Relaxed point defects in SiSeS (P21/c)

Each is one defect in a periodic cell, named by the atoms that it adds and removes. Nearby atoms may have rearranged, and its site needn't be the most stable one. Unless it was free, the lattice is the bulk crystal's, which may come from another functional.

P in place of one S atom (PS15Se16Si16, charge +1), relaxed in r2SCAN+rVV10:
48
Lattice="5.0347 -7.6851 5.6134 5.0347 7.6851 5.6134 -3.2261 0 11.9167" pbc="T T T"
Se 0.859 0.901 2.862
Se 3.22 4.842 5.589
S -0.212 -0.788 5.843
S 3.727 0.709 5.832
Se 4.074 -3.104 6.142
Si 3.555 4.846 7.859
P 5.422 -2.929 8.143
Si 3.21 -2.799 8.32
S 2.869 2.928 8.533
Se 6.085 1.033 8.637
S 5.57 4.746 8.585
S 2.605 -4.776 8.742
Se 2.108 -0.932 8.749
Se -0.557 1.079 8.76
Si 4.753 -4.928 9.074
Si 4.868 2.847 9.281
Si 2.784 6.694 10.823
Si 2.593 -0.932 11.017
S 8.741 0.882 11.132
Se 5.173 -4.729 11.329
S 4.655 -0.854 11.534
Se 5.173 2.882 11.548
Se 1.714 4.829 11.55
Se 1.493 -2.78 11.73
S 1.953 0.975 11.69
S -1.842 -0.951 11.821
Si 4.072 -6.58 12.123
Si 4.019 1.063 12.272
Si -2.538 0.938 12.507
Si 1.977 4.841 13.819
Si 1.925 -2.863 13.964
Se 7.43 -1.017 14.18
Se 4.335 0.979 14.528
S 1.219 2.967 14.527
S 3.983 4.7 14.543
S 1.275 -4.781 14.633
S 3.964 -2.905 14.572
Se 0.707 -1.149 14.85
Si 3.329 -4.848 15.214
Si 3.224 2.83 15.249
Si 1.16 6.645 16.769
Si 1.43 -1.022 16.983
S 7.07 0.888 17.144
Se 3.768 -4.977 17.455
S 3.457 -0.706 17.478
Se 3.495 2.959 17.519
Si 2.555 1.063 18.304
Se 5.895 -0.995 20.124

P in place of one S atom (PS15Se16Si16, atomic moments summing to 0.5 μB), loosely relaxed in r2SCAN+rVV10:
48
Lattice="5.0347 -7.6851 5.6134 5.0347 7.6851 5.6134 -3.2261 0 11.9167" pbc="T T T"
Si 0.627 0.966 0.726
Se 0.918 0.88 2.979
Si 4.37 -0.997 4.895
Si 4.383 6.673 4.901
Se 3.236 -2.826 5.606
S 3.653 0.899 5.586
Se 3.259 4.838 5.633
S -0.253 -0.863 6.005
Si 3.646 -2.855 7.867
Si 3.573 4.857 7.899
P 5.802 -3.004 8.458
S 2.885 -4.729 8.584
Se 2.514 -1.011 8.613
Se 5.988 0.995 8.56
S 2.848 2.962 8.579
S 5.59 4.725 8.597
Se -0.662 1.021 8.938
Si 4.912 -4.889 9.278
Si 4.862 2.832 9.282
Si 2.799 -1.03 10.872
Si 2.778 6.692 10.884
S 8.69 0.871 11.22
S 2.065 0.865 11.546
Se 5.185 2.849 11.544
Se 5.209 -4.819 11.558
Se 1.678 -2.868 11.6
S 4.808 -0.898 11.599
Se 1.654 4.849 11.591
S -1.86 -0.899 11.906
Si 4.058 -6.642 12.28
Si 4.074 1.004 12.26
Si 1.965 -2.826 13.865
Si 1.971 4.862 13.852
Se 7.488 -0.984 14.231
Se 0.84 -0.973 14.544
Se 4.377 1 14.526
S 1.239 2.97 14.536
S 1.228 -4.713 14.561
S 3.97 -2.95 14.603
S 3.983 4.73 14.56
Si 3.252 2.839 15.244
Si 3.233 -4.837 15.283
S 7.083 0.902 17.175
S 3.16 -0.873 17.518
Se 3.568 2.859 17.508
Se 3.549 -4.849 17.568
Si 2.438 1.018 18.213
Se 5.903 -0.964 20.166

P in place of one S atom (PS31Se32Si32, charge -1), relaxed in r2SCAN+rVV10:
96
Lattice="3.2261 7.6851 -11.9167 -3.2261 7.6851 11.9167 10.0694 0 11.2269" pbc="T T T"
Se 4.136 8.629 -8.94
Se 3.381 10.505 -5.983
S 2.966 6.776 -5.934
Si 2.266 8.698 -5.275
Se 5.681 6.697 -3.3
S 2.154 4.711 -2.967
Se 2.537 8.656 -2.992
S 2.18 12.412 -2.97
Si 1.418 2.824 -2.264
Si 1.448 10.517 -2.297
Si 6.002 6.678 -1.034
S 5.277 8.574 -0.359
Se 8.419 10.533 -0.365
Se 4.873 4.844 -0.315
S 8.015 6.806 -0.329
Se 1.709 2.876 -0.005
S 1.352 6.821 -0.023
Se 1.75 10.546 -0.03
S 1.368 14.509 -0.006
Si 7.29 8.701 0.354
Si 0.625 1.013 0.744
Si 0.626 8.698 0.675
Si 5.201 12.544 1.947
Si 5.189 4.867 1.951
Se 10.713 6.697 2.306
S 4.45 2.98 2.636
S 7.207 4.721 2.648
Se 7.617 8.683 2.616
S 4.475 10.648 2.626
S 7.216 12.415 2.645
Se 4.111 6.731 2.66
Se 4.063 14.377 2.657
Se 0.937 8.666 2.943
P 0.731 4.828 2.992
S 0.556 12.417 2.981
Si 6.466 2.834 3.329
Si 6.491 10.522 3.326
Si -0.099 2.94 3.625
Si -0.166 10.516 3.657
Si 11.032 6.67 4.573
Si 4.397 6.681 4.923
Si 4.388 14.368 4.918
Se 9.91 4.825 5.286
S 10.311 8.557 5.253
S 3.657 0.887 5.603
Se 6.79 2.85 5.593
Se 3.263 4.851 5.64
S 6.41 6.809 5.639
S 3.668 8.576 5.607
Se 6.806 10.539 5.59
Se 3.268 12.526 5.641
S 6.4 14.492 5.628
S -0.238 6.827 5.92
Se 0.138 10.547 5.923
Si 5.668 1.013 6.314
Si 5.68 8.703 6.312
Si -0.981 8.693 6.639
Si 10.245 12.551 7.526
Si 10.211 4.852 7.552
Si 3.592 4.862 7.897
Si 3.582 12.544 7.903
S 9.481 2.96 8.232
Se 9.106 6.706 8.245
S 9.506 10.664 8.221
Se 9.112 14.384 8.257
Se 5.991 0.996 8.577
S 2.86 2.969 8.579
S 5.601 4.733 8.612
Se 2.456 6.699 8.615
Se 5.997 8.684 8.578
S 2.855 10.65 8.584
S 5.596 12.415 8.608
Se -0.672 8.687 8.905
Si 4.87 2.842 9.292
Si 4.868 10.521 9.29
Si 9.394 6.667 10.523
Si 9.428 14.377 10.522
Si 2.776 6.684 10.876
S 8.684 0.877 11.222
S 8.692 8.59 11.183
Se 8.31 12.528 11.241
Se 8.253 4.886 11.256
Se 1.656 4.844 11.599
S 4.787 6.809 11.585
S 2.042 8.574 11.565
Se 5.179 10.537 11.553
Si 4.055 8.696 12.274
Si 8.756 4.869 13.542
Si 8.611 12.546 13.507
S 7.925 2.983 14.179
Se 7.447 6.68 14.197
S 7.888 10.649 14.181
Se 4.372 8.681 14.536
Si 7.817 6.693 16.425
Se 6.715 4.842 17.188
S 7.076 8.57 17.172

N in place of one S atom (NS15Se16Si16, charge +1), loosely relaxed in r2SCAN+rVV10:
48
Lattice="5.0347 -7.6851 5.6134 5.0347 7.6851 5.6134 -3.2261 0 11.9167" pbc="T T T"
Se 1.002 1.344 3.046
Si 4.451 6.711 4.972
Se 3.458 -2.926 5.641
Se 3.321 4.851 5.635
S 3.684 0.853 5.69
S -0.263 -0.861 5.949
Si 5.672 -6.573 6.394
Si 3.359 -2.909 7.919
Si 3.6 4.919 7.889
S 2.725 -4.906 8.404
Se 2.098 -1.141 8.502
Se 6.069 1.099 8.612
S 2.893 3.024 8.624
S 5.626 4.83 8.59
Se -0.688 0.972 8.98
N 4.704 -3.015 9.057
Si 4.919 2.933 9.23
Si 4.598 -4.747 9.428
S 5.025 -1.814 10.244
Si 2.951 -1.31 10.605
Si 2.755 6.66 10.884
S 8.717 0.914 11.239
S 2.514 0.727 11.282
Se 5.391 2.966 11.542
Se 1.619 -2.826 11.626
Se 1.702 4.779 11.616
Se 5.001 -4.809 11.667
S -1.841 -0.806 12.083
Si 3.988 -6.709 12.333
Si 4.071 1.469 12.413
Si 2.016 -2.795 13.886
Si 1.989 4.851 13.881
Se 7.491 -0.952 14.227
Se 4.431 0.991 14.543
S 1.293 2.915 14.524
S 1.276 -4.679 14.575
S 4.027 -2.926 14.584
Se 0.903 -0.942 14.601
S 4.008 4.722 14.6
Si 3.289 -4.824 15.28
Si 3.264 2.867 15.314
Si 1.234 -1 16.87
S 7.004 0.809 17.251
Se 3.632 -4.796 17.536
S 3.252 -0.839 17.583
Se 3.601 2.869 17.551
Si 2.478 1.024 18.267
Se 5.925 -0.994 20.231

N in place of one S atom (NS15Se16Si16, charge +3), loosely relaxed in r2SCAN+rVV10:
48
Lattice="5.0347 -7.6851 5.6134 5.0347 7.6851 5.6134 -3.2261 0 11.9167" pbc="T T T"
Se -0.028 0.405 3.118
Si 4.33 -1.028 4.978
Se 3.207 -2.962 5.486
Se 3.429 4.895 5.523
S 3.626 0.87 5.659
S -0.097 -0.952 6.228
Si 5.667 0.978 6.324
Si 5.29 -6.603 6.444
Si -0.809 1.01 6.705
Si 3.467 -3.143 7.738
Si 3.922 4.813 7.714
N 4.954 -4.022 8.157
Se 2.939 -1.08 8.511
S 5.87 4.701 8.497
Se 6.039 0.993 8.587
S 2.99 3.127 8.554
S 2.286 -4.608 8.847
Se -0.45 1.2 8.991
Si 5.016 2.874 9.295
Si 4.269 -5.078 9.354
Si 3.029 -1.013 10.797
S 8.462 0.936 11.097
Si 2.949 6.6 11.099
S 2.262 0.907 11.339
Se 5.231 -4.85 11.398
Se 1.717 -2.713 11.565
S 4.999 -0.856 11.619
Se 5.279 2.939 11.552
Se 1.741 4.783 11.567
S -1.876 -0.493 11.876
Si 4.202 1.047 12.221
Si 1.92 -2.553 13.807
Si 2.028 4.84 13.881
Se 7.959 -0.841 14.283
S 1.334 -4.61 14.376
S 4.002 -2.691 14.549
Se 4.37 0.941 14.495
S 1.284 2.954 14.527
Si 3.371 -4.644 14.606
Se 0.749 -0.838 14.624
S 4.017 4.731 14.626
Si 3.299 2.799 15.249
S 7.252 0.852 17.215
Se 3.624 2.769 17.502
S 3.105 -0.963 17.607
Se 3.083 -4.619 18.933
Se 5.938 -0.934 20.06
Si 6.209 -0.866 22.308

N in place of one S atom (NS15Se16Si16, atomic moments summing to 0.6 μB), loosely relaxed in r2SCAN+rVV10:
48
Lattice="5.0347 -7.6851 5.6134 5.0347 7.6851 5.6134 -3.2261 0 11.9167" pbc="T T T"
Se 0.957 1.097 2.947
Si 4.386 -1.035 4.925
Si 4.391 6.685 4.917
Se 3.313 -2.906 5.635
S 3.644 0.857 5.599
Se 3.266 4.845 5.628
S -0.2 -0.804 5.958
Si 5.655 0.995 6.311
Si 3.605 -2.976 7.908
Si 3.598 4.858 7.891
N 5.177 -3.286 8.526
S 2.696 -4.798 8.619
Se 2.62 -1.04 8.613
Se 5.985 0.978 8.575
S 2.855 2.972 8.579
S 5.61 4.713 8.602
Se -0.614 1.043 8.886
Si 4.764 -4.792 9.245
Si 4.867 2.824 9.283
Si 2.834 -1.05 10.886
Si 2.819 6.704 10.878
S 8.688 0.893 11.209
Se 5.177 -4.74 11.51
S 2.08 0.842 11.539
Se 5.189 2.839 11.545
Se 1.667 -2.865 11.594
S 4.834 -0.903 11.619
Se 1.707 4.858 11.593
S -1.86 -0.856 11.939
Si 4.076 -6.598 12.236
Si 4.083 0.994 12.27
Si 1.962 -2.838 13.861
Si 1.999 4.869 13.86
Se 7.533 -0.973 14.225
S 1.254 -4.741 14.534
Se 4.361 0.973 14.537
S 1.253 2.977 14.525
S 3.973 -2.929 14.579
Se 0.81 -1.016 14.575
S 4.009 4.721 14.576
Si 3.259 2.83 15.244
Si 3.266 -4.832 15.251
S 7.092 0.897 17.176
Se 3.574 -4.808 17.517
S 3.169 -0.892 17.548
Se 3.551 2.836 17.511
Si 2.438 -6.648 18.22
Se 5.899 -0.98 20.183

N in place of one S atom (NS15Se16Si16, charge +2, atomic moments summing to 0.7 μB), loosely relaxed in r2SCAN+rVV10:
48
Lattice="5.0347 -7.6851 5.6134 5.0347 7.6851 5.6134 -3.2261 0 11.9167" pbc="T T T"
Se 1.026 1.343 3.013
Si 4.462 -1.014 4.975
Se 3.484 -2.979 5.645
Se 3.343 4.84 5.628
S 3.684 0.838 5.707
S -0.247 -0.835 5.934
Si 5.691 -6.576 6.36
Si 5.702 0.996 6.376
Si 3.326 -2.91 7.903
Si 3.611 4.905 7.886
S 2.722 -4.884 8.486
Se 2.107 -1.107 8.454
S 2.879 3.012 8.611
S 5.638 4.779 8.595
Se 6.041 1.044 8.669
N 4.708 -2.992 9.023
Se -0.683 0.984 8.964
Si 4.883 2.915 9.264
Si 4.654 -4.756 9.397
S 4.979 -1.859 10.23
Si 2.857 -1.25 10.576
Si 2.763 6.672 10.878
S 8.726 0.921 11.242
S 2.498 0.764 11.283
Se 5.099 -4.813 11.634
Se 1.651 -2.843 11.604
Se 5.343 2.988 11.575
Se 1.717 4.785 11.613
S -1.828 -0.809 12.058
Si 3.995 -6.692 12.323
Si 4.061 1.47 12.45
Si 2.022 -2.785 13.887
Si 1.978 4.861 13.886
Se 7.512 -0.956 14.219
S 4.041 -2.924 14.548
S 1.273 2.928 14.535
S 1.28 -4.67 14.559
Se 0.897 -0.949 14.621
Se 4.399 0.981 14.576
S 3.984 4.734 14.646
Si 3.297 -4.815 15.264
Si 3.234 2.875 15.346
Si 1.227 6.714 16.88
S 7.021 0.838 17.229
Se 3.644 -4.784 17.52
S 3.253 -0.861 17.599
Se 3.594 2.855 17.588
Se 5.913 -0.979 20.226

P in place of one Se atom (PS16Se15Si16, charge +1), loosely relaxed in r2SCAN+rVV10:
48
Lattice="5.0347 -7.6851 5.6134 5.0347 7.6851 5.6134 -3.2261 0 11.9167" pbc="T T T"
P 0.262 0.624 2.994
Si 4.306 -1.037 4.926
Se 3.204 -2.895 5.646
S 3.562 0.874 5.555
Se 3.264 4.834 5.554
S -0.028 -0.82 6.186
Si 5.385 -6.721 6.318
Si 5.577 1.016 6.263
Si -0.857 1.064 6.842
Si 3.94 4.917 7.705
Si 3.523 -2.909 7.908
Se 5.883 0.969 8.532
S 5.891 4.656 8.473
S 5.53 -3.294 8.574
Se 2.585 -0.985 8.642
S 2.938 3.27 8.582
S 2.57 -4.662 8.694
Se -0.624 0.998 9.097
Si 4.949 2.887 9.275
Si 4.556 -5.016 9.393
Si 2.872 -1.027 10.908
S 8.498 0.846 11
Si 3.069 6.74 10.981
Se 1.856 4.886 11.423
S 2.14 0.891 11.517
Se 5.246 2.891 11.533
Se 5.166 -4.792 11.587
Se 1.72 -2.845 11.639
S 4.89 -0.876 11.618
S -2.011 -0.865 11.902
Si 4.139 1.028 12.246
Si 2.037 4.878 13.742
Si 1.97 -2.841 13.91
Se 8.277 -0.579 14.181
S 1.28 2.978 14.357
S 1.23 -4.76 14.53
Se 4.408 0.993 14.515
Se 0.811 -1.004 14.575
S 4 4.755 14.564
S 3.944 -2.982 14.735
Si 3.258 2.835 15.181
Si 3.19 -4.88 15.373
S 7.238 0.881 17.222
Se 3.503 2.837 17.45
S 3.083 -0.897 17.57
Se 3.382 -4.877 17.673
Se 5.86 -0.992 19.998
Si 6.117 -1.006 22.256

P in place of one Se atom (PS16Se15Si16, atomic moments summing to 0.5 μB), loosely relaxed in r2SCAN+rVV10:
48
Lattice="5.0347 -7.6851 5.6134 5.0347 7.6851 5.6134 -3.2261 0 11.9167" pbc="T T T"
P 0.751 0.881 2.951
Si 4.344 -1.018 4.911
Se 3.24 -2.866 5.633
S 3.612 0.883 5.574
Se 3.286 4.853 5.612
S -0.163 -0.859 6.066
Si 5.589 -6.664 6.337
Si 5.625 1.015 6.286
Si -0.921 1.041 6.715
Si 3.579 -2.864 7.896
Si 3.697 4.898 7.852
S 2.769 -4.702 8.61
S 5.595 -3.069 8.577
Se 2.512 -0.991 8.619
Se 5.943 0.973 8.551
S 2.874 3.065 8.576
S 5.7 4.691 8.564
Se -0.625 1.018 8.979
Si 4.798 -4.939 9.288
Si 4.887 2.845 9.28
Si 2.812 -1.018 10.882
Si 2.892 6.699 10.896
S 8.638 0.886 11.127
S 2.08 0.882 11.543
Se 5.203 2.858 11.541
Se 1.727 4.856 11.53
Se 5.171 -4.801 11.552
Se 1.674 -2.847 11.601
S 4.823 -0.883 11.603
S -1.896 -0.847 11.89
Si 4.087 1.015 12.262
Si 1.98 4.862 13.808
Si 1.972 -2.829 13.866
Se 7.76 -0.846 14.216
S 1.251 -4.729 14.536
Se 4.386 0.996 14.53
S 1.242 2.963 14.471
S 3.973 -2.944 14.616
Se 0.817 -1 14.562
S 3.976 4.732 14.56
Si 3.242 2.832 15.223
Si 3.248 -4.843 15.295
S 7.145 0.876 17.195
S 3.131 -0.878 17.534
Se 3.532 2.85 17.489
Se 3.517 -4.812 17.565
Se 5.863 -0.991 20.111
Si 6.185 -0.988 22.376

P in place of one Se atom (PS32Se31Si32, charge -1), loosely relaxed in r2SCAN+rVV10:
96
Lattice="3.2261 7.6851 -11.9167 -3.2261 7.6851 11.9167 10.0694 0 11.2269" pbc="T T T"
P 4.221 8.616 -8.904
S 2.978 6.799 -5.918
Si 2.274 8.725 -5.283
Se 5.69 6.701 -3.304
S 2.177 4.707 -2.962
Se 2.561 8.675 -3
S 2.178 12.416 -2.964
Si 1.457 10.519 -2.289
Si 1.439 2.821 -2.237
Si 6.007 6.676 -1.04
S 5.277 8.569 -0.359
Se 8.415 10.535 -0.372
Se 4.876 4.843 -0.324
S 8.022 6.807 -0.338
Se 1.749 2.809 -0.006
S 1.381 6.812 0.007
Se 1.761 10.546 -0.02
S 1.38 14.488 0.022
Si 7.292 8.698 0.347
Si 0.649 8.698 0.691
Si 0.642 0.978 0.882
Si 5.194 4.847 1.939
Si 5.197 12.549 1.947
Se 10.714 6.69 2.324
S 4.464 2.958 2.622
S 7.21 4.725 2.64
Se 7.606 8.676 2.611
S 4.472 10.648 2.62
S 7.215 12.41 2.645
Se 4.046 14.375 2.641
Se 4.079 6.695 2.653
S 0.578 4.712 2.993
Se 0.952 8.674 2.958
S 0.562 12.42 3.007
Si 6.475 2.835 3.325
Si 6.485 10.517 3.321
Si -0.072 2.701 3.586
Si -0.162 10.524 3.674
Si 11.049 6.681 4.586
Si 4.392 6.671 4.916
Si 4.372 14.381 4.902
Se 9.923 4.836 5.299
S 10.313 8.565 5.264
S 3.655 0.904 5.591
Se 6.8 2.847 5.587
Se 3.264 4.838 5.635
S 6.405 6.804 5.627
S 3.661 8.565 5.6
Se 6.795 10.534 5.587
Se 3.26 12.534 5.633
S 6.388 14.493 5.611
Se 0.129 2.869 5.905
Se 0.147 10.529 5.939
S -0.237 6.806 5.967
Si 5.662 1.013 6.306
Si 5.674 8.696 6.305
Si -0.975 8.689 6.669
Si 10.24 4.84 7.561
Si 10.234 12.55 7.559
Si 3.58 4.853 7.896
Si 3.586 12.547 7.892
S 9.5 2.957 8.246
S 9.511 10.652 8.239
Se 9.127 6.693 8.274
Se 9.108 14.38 8.276
Se 5.995 0.995 8.568
S 2.853 2.959 8.575
S 5.594 4.726 8.602
Se 2.458 6.696 8.611
Se 5.992 8.68 8.569
S 2.857 10.653 8.574
S 5.599 12.416 8.602
Se -0.668 8.661 8.927
Si 4.866 2.832 9.284
Si 4.869 10.523 9.282
Si 9.432 6.665 10.541
Si 9.455 14.393 10.55
Si 2.777 6.676 10.876
S 8.706 0.874 11.245
S 8.707 8.569 11.21
Se 8.313 4.838 11.261
Se 8.322 12.53 11.252
Se 5.183 10.533 11.545
Se 1.664 4.833 11.596
S 4.79 6.804 11.582
S 2.045 8.567 11.559
Si 4.057 8.694 12.265
Si 8.653 4.823 13.539
Si 8.622 12.551 13.512
S 7.919 2.948 14.182
Se 7.509 6.678 14.233
S 7.896 10.651 14.194
Se 4.377 8.679 14.527
Si 7.82 6.672 16.484
Se 6.705 4.83 17.209
S 7.087 8.562 17.177

Bi in place of one Si atom (BiS16Se16Si15, charge +1), loosely relaxed in r2SCAN+rVV10:
48
Lattice="5.0347 -7.6851 5.6134 5.0347 7.6851 5.6134 -3.2261 0 11.9167" pbc="T T T"
Se 0.969 1.189 3.543
Se 3.306 -2.858 5.615
S 3.702 0.863 5.638
Se 3.211 4.723 5.613
S -0.333 -0.961 6.129
Si 3.519 -2.753 7.879
Si 3.613 4.8 7.865
S 2.789 -4.665 8.579
Se 2.394 -0.912 8.568
Se 6.035 0.966 8.576
S 2.879 2.929 8.59
S 5.632 4.678 8.558
S 5.505 -2.855 8.693
Se -0.715 1.016 9
Si 4.9 2.805 9.287
Si 4.722 -4.678 9.429
Si 2.761 -0.952 10.826
Si 2.756 6.632 10.856
S 8.6 0.742 11.08
Se 1.642 -2.802 11.541
S 4.779 -0.851 11.518
Se 5.213 2.857 11.548
Se 1.662 4.745 11.514
S 2.047 0.922 11.558
Se 5.143 -4.907 11.675
S -1.868 -1.219 11.792
Si 4.071 1.026 12.258
Si 3.943 -6.758 12.363
Bi -2.406 1.027 12.797
Si 1.987 -2.748 13.791
Si 1.953 4.756 13.794
Se 7.602 -0.982 14.193
S 4.05 -2.865 14.392
Se 4.402 0.955 14.516
S 1.238 2.882 14.53
S 3.967 4.655 14.497
S 1.299 -4.623 14.562
Se 0.871 -0.917 14.554
Si 3.334 -4.71 15.187
Si 3.257 2.776 15.235
Si 1.119 6.53 16.746
Si 1.2 -1.003 16.821
S 7.02 0.838 17.154
Se 3.789 -4.505 17.42
S 3.222 -0.885 17.503
Se 3.592 2.844 17.494
Si 2.498 0.997 18.234
Se 5.838 -1.102 20.101

Bi in place of one Si atom (BiS16Se16Si15, charge -1), relaxed in r2SCAN+rVV10:
48
Lattice="5.0347 -7.6851 5.6134 5.0347 7.6851 5.6134 -3.2261 0 11.9167" pbc="T T T"
Se 1.145 1.145 3.243
Si 4.39 -1.033 4.908
S 3.628 0.841 5.59
Se 3.309 4.552 5.584
Se 3.329 -2.895 5.709
S -0.102 -0.817 6.016
Bi 5.057 -6.107 6.376
Si -0.915 1.04 6.717
Si 3.652 4.786 7.81
Si 3.64 -2.819 7.981
Se 6.003 0.954 8.466
S 5.67 4.653 8.528
Se 2.425 -1.019 8.634
S 2.891 2.938 8.596
S 2.978 -4.729 8.683
S 5.635 -2.877 8.709
Se -0.623 1.025 8.969
Si 4.918 2.79 9.246
Si 4.997 -4.783 9.504
Si 9.1 -1.089 10.472
Si 2.956 6.678 10.833
Si 2.738 -1.016 10.899
S 7.793 0.418 10.998
S 4.771 -0.914 11.53
Se 5.216 2.841 11.511
Se 1.819 4.842 11.502
Se 1.564 -2.826 11.613
S 2.068 0.891 11.585
Se 5.115 -4.689 11.761
S -2.269 -0.734 11.948
Si 4.105 0.994 12.226
Si 2.008 4.849 13.786
Si 1.996 -2.81 13.863
Se 7.699 -0.974 14.17
S 4.04 -2.804 14.439
S 1.326 2.921 14.442
Se 4.473 1.009 14.482
S 4.018 4.75 14.53
Se 0.787 -1.021 14.578
S 1.401 -4.699 14.654
Si 3.319 2.84 15.184
Si 3.47 -4.698 15.292
S 7.181 0.854 17.134
Se 4.014 -4.631 17.429
Se 3.601 2.841 17.446
S 3.187 -0.868 17.46
Si 2.436 1.019 18.145
Se 5.803 -1.089 20.075

Bi in place of one Si atom (BiS16Se16Si15, charge -3), loosely relaxed in r2SCAN+rVV10:
48
Lattice="5.0347 -7.6851 5.6134 5.0347 7.6851 5.6134 -3.2261 0 11.9167" pbc="T T T"
Se 1.107 1.111 3.289
S 3.706 0.895 5.541
Se 3.417 4.541 5.583
Se 3.385 -2.861 5.677
Bi 5.232 -5.863 6.034
S -0.087 -0.756 6.112
Si 3.719 4.779 7.809
Si 3.677 -2.82 7.968
Se 6.039 0.901 8.464
S 5.735 4.627 8.533
Se 2.488 -0.98 8.582
S 2.955 2.92 8.577
S 2.954 -4.692 8.655
S 5.647 -2.906 8.727
Se -0.764 1.006 9.012
Si 4.98 2.76 9.227
Si 4.986 -4.845 9.496
Si 9.173 -1.058 10.505
Si 3.025 6.684 10.839
Si 2.743 -1.007 10.858
S 7.826 0.387 11.055
Se 1.508 -2.763 11.527
S 4.769 -0.959 11.541
S 2.112 0.919 11.529
Se 5.271 2.8 11.493
Se 1.839 4.855 11.464
Se 5.001 -4.625 11.779
S -2.207 -0.692 11.954
Si 4.132 0.965 12.208
Si 4.059 -6.595 12.406
Si 1.748 -2.927 13.811
Si 1.987 4.805 13.752
Se 7.779 -0.982 14.16
S 0.937 -4.753 14.287
S 1.329 2.868 14.401
Se 0.698 -0.994 14.531
Se 4.482 0.973 14.454
S 4.004 4.714 14.501
S 3.663 -3.005 14.688
Si 3.315 2.808 15.179
Si 3.042 -4.913 15.618
Si 1.19 -0.992 16.74
S 7.172 0.84 17.081
S 3.217 -0.869 17.4
Se 3.707 2.805 17.423
Se 4.383 -4.627 17.579
Si 2.504 1.01 18.135
Se 5.804 -1.128 20.092

Bi in place of one Si atom (BiS16Se16Si15, charge -2, atomic moments summing to 0.6 μB), loosely relaxed in r2SCAN+rVV10:
48
Lattice="5.0347 -7.6851 5.6134 5.0347 7.6851 5.6134 -3.2261 0 11.9167" pbc="T T T"
Se 1.084 1.127 3.121
Si 4.359 -1.006 4.895
S 3.624 0.883 5.567
Se 3.322 4.493 5.603
Se 3.277 -2.857 5.699
Bi 5.001 -5.982 5.993
S -0.053 -0.779 6.036
Si -0.883 1.078 6.718
Si 3.638 4.784 7.824
Si 3.596 -2.806 7.978
Se 6.006 0.96 8.481
Se 2.405 -0.98 8.622
S 2.881 2.932 8.625
S 5.657 4.656 8.552
S 2.901 -4.681 8.697
S 5.595 -2.878 8.672
Se -0.617 1.056 8.971
Si 4.909 2.79 9.264
Si 4.971 -4.832 9.406
Si 9.09 -1.128 10.527
Si 3.009 6.686 10.845
Si 2.712 -1.023 10.89
S 7.709 0.302 11.092
S 4.754 -0.927 11.506
Se 5.213 2.817 11.528
Se 1.845 4.866 11.522
Se 1.55 -2.834 11.622
S 2.06 0.885 11.604
Se 5.115 -4.674 11.683
S -2.305 -0.761 12.011
Si 4.099 0.967 12.234
Si 2.011 4.855 13.805
Si 1.989 -2.803 13.867
Se 7.7 -0.974 14.18
S 4.041 -2.793 14.401
Se 4.464 0.985 14.493
S 1.335 2.924 14.472
S 4.03 4.741 14.533
Se 0.785 -0.993 14.568
S 1.42 -4.661 14.795
Si 3.332 2.834 15.194
Si 3.507 -4.663 15.365
S 7.212 0.855 17.14
Se 4.158 -4.564 17.468
S 3.153 -0.872 17.476
Se 3.635 2.821 17.455
Si 2.425 1.024 18.155
Se 5.798 -1.097 20.115

Bi in place of one Si atom (BiS16Se16Si15, atomic moments summing to 0.6 μB), relaxed in r2SCAN+rVV10:
48
Lattice="5.0347 -7.6851 5.6134 5.0347 7.6851 5.6134 -3.2261 0 11.9167" pbc="T T T"
Se 1.055 1.103 3.278
S 3.646 0.833 5.583
Se 3.279 4.618 5.595
Se 3.334 -2.906 5.668
S -0.174 -0.867 6.064
Bi 5.213 -6.207 6.382
Si -0.953 1.011 6.735
Si 3.64 4.801 7.836
Si 3.62 -2.815 7.937
Se 5.969 0.951 8.503
S 5.656 4.669 8.546
S 2.937 -4.731 8.628
Se 2.446 -0.994 8.601
S 2.878 2.948 8.592
S 5.613 -2.905 8.696
Se -0.615 1.037 8.993
Si 4.901 2.805 9.266
Si 4.915 -4.774 9.492
Si 9.204 -1.106 10.454
Si 2.775 -0.996 10.864
Si 2.89 6.668 10.855
S 7.984 0.528 11.009
S 4.802 -0.879 11.53
Se 5.209 2.86 11.529
Se 1.785 4.792 11.517
Se 1.616 -2.819 11.573
S 2.075 0.892 11.574
Se 5.121 -4.743 11.745
S -2.147 -0.797 11.912
Si 4.102 1.012 12.248
Si 2.013 -2.782 13.822
Si 1.999 4.816 13.803
Se 7.66 -0.975 14.192
S 4.066 -2.797 14.406
Se 4.453 0.993 14.506
S 1.299 2.908 14.479
S 4.001 4.729 14.547
S 1.401 -4.676 14.607
Se 0.817 -0.997 14.558
Si 3.457 -4.678 15.226
Si 3.302 2.821 15.215
Si 1.183 -1.038 16.81
S 7.138 0.849 17.167
Se 3.926 -4.514 17.422
S 3.198 -0.875 17.48
Se 3.591 2.839 17.479
Si 2.444 1.006 18.169
Se 5.815 -1.089 20.08
